Relaxed crystal structures

DyMo6S8 (R-3), relaxed in r2SCAN:
{"group": "R-3", "cell": {"a": 9.135, "c": 11.317}, "sites": [["Dy", "3a", 0, 0, 0], ["Mo", "18f", 0.0179, 0.1755, 0.4024], ["S", "6c", 0, 0, 0.2381], ["S", "18f", 0.0022, 0.6218, 0.7488]]}

SrMo6S8 (R-3), relaxed in r2SCAN:
{"group": "R-3", "cell": {"a": 9.317, "c": 11.621}, "sites": [["Sr", "3a", 0, 0, 0], ["Mo", "18f", 0.0133, 0.1704, 0.4053], ["S", "6c", 0, 0, 0.2467], ["S", "18f", 0.9884, 0.6232, 0.7483]]}

SnMo6Se2S6 (R-3), relaxed in r2SCAN:
{"group": "R-3", "cell": {"a": 9.282, "c": 11.752}, "sites": [["Sn", "3a", 0, 0, 0], ["Mo", "18f", 0.0137, 0.1726, 0.4067], ["Se", "6c", 0, 0, 0.2386], ["S", "18f", 0.9906, 0.6227, 0.7484]]}

SrMo6Se2S6 (R-3), relaxed in r2SCAN:
{"group": "R-3", "cell": {"a": 9.309, "c": 11.956}, "sites": [["Sr", "3a", 0, 0, 0], ["Mo", "18f", 0.0136, 0.1717, 0.4085], ["Se", "6c", 0, 0, 0.2434], ["S", "18f", 0.9882, 0.623, 0.7483]]}
